Computed properties of LaPdSbO (P4/nmm)

LaPdSbO was built from LaIrSbO (P4/nmm; itself a constructed crystal) by replacing Ir by Pd.

How was it computed?
Our DFT code relaxed the cell in r2SCAN, with our DFT code's soft PAW datasets, plane waves to 500 eV, Gaussian smearing of 0.1 eV. A copy was also relaxed with the hybrid HSE06 (our DFT code), PBEsol (our DFT code) and the machine-learned potential PET-MAD-S 1.6.

Computing times, on virtual CPUs of a shared AMD EPYC server
Method | k-points | One run
r2SCAN (our DFT code) | 9×9×4 | 58 s on 1 CPU
r2SCAN (VASP) | 9×9×4 | not given
PBEsol (our DFT code) | 9×9×4 | 37 s on 1 CPU
mBEEF (VASP) | 9×9×4 | not given
r2SCAN+rVV10 (our DFT code) | 9×9×4 | 44 s on 1 CPU
HSE06 (our DFT code) | 7×7×3 | 43 s on 4 CPUs
HISS (our DFT code) | 7×7×3 | 41 s on 4 CPUs
PET-MAD-S 1.6 | n/a | under 1 s on 1 CPU
PBEsol+DMFT (w2dynamics) | 8×8×4 | not given
One run is the wall time to compute the 8-atom cell from scratch, at fixed geometry with those k-points, plus any analysis of its bands, orbitals and charges, which differs between methods. DMFT's k-points and times are for primitive cells, which can have fewer atoms, and one run covers its bands and all the iterations of its loop.

HSE06 tends to make a metal's bands too wide and its moments too large, so a GGA is often nearer to measurement. The density of states is a broadened average over interpolated bands, and can be 20% or more from the value at the Fermi level itself.

Where are the atoms?
The crystal is tetragonal (P4/nmm). Its primitive cell in extended XYZ format, in Å:
8
Lattice="4.3266 0 0 0 4.3266 0 0 0 8.8292" pbc="T T T"
O 0 0 4.415
O 2.163 2.163 4.415
Sb 2.163 0 7.339
Sb 0 2.163 1.49
La 2.163 0 3.31
La 0 2.163 5.52
Pd 0 0 0
Pd 2.163 2.163 0

What is known of its stability?
At 0 K, PBEsol finds no imaginary vibration at the zone centre.

What does the calculation predict?
Property | Method and value
Formation energy (eV/atom) | r2SCAN gives −2.004, HSE06 gives −1.978, PBEsol gives −1.872
Volume per atom (Å³) | r2SCAN gives 20.66, HSE06 gives 20.45, PBEsol gives 19.82, PET-MAD-S 1.6 gives 20.41
Bulk modulus (GPa) | HSE06 gives 78, PBEsol gives 82, PET-MAD-S 1.6 gives 78
Density of states at E_F (states/eV per atom) | r2SCAN gives 0.42, HSE06 gives 0.32, PBEsol gives 0.43
Highest phonon at Γ (cm⁻¹) | PBEsol gives 353, PET-MAD-S 1.6 gives 366

It has no band gap in r2SCAN, and the states at the Fermi level are mainly Sb p and Pd d. It has none in HSE06 or HISS either. Dynamical mean-field theory (PBEsol+DMFT in w2dynamics; U = 5.2 eV and J = 0.7 eV on Pd d; a static U of 8 eV on O p and 2 eV on Sb p; no 4f states) describes the paramagnet at 600 K. Such results depend on U and J, and some true Mott insulators stay metals. The paramagnet is a Fermi liquid. It has a mass enhancement of 1.0 and no large unscreened d moment.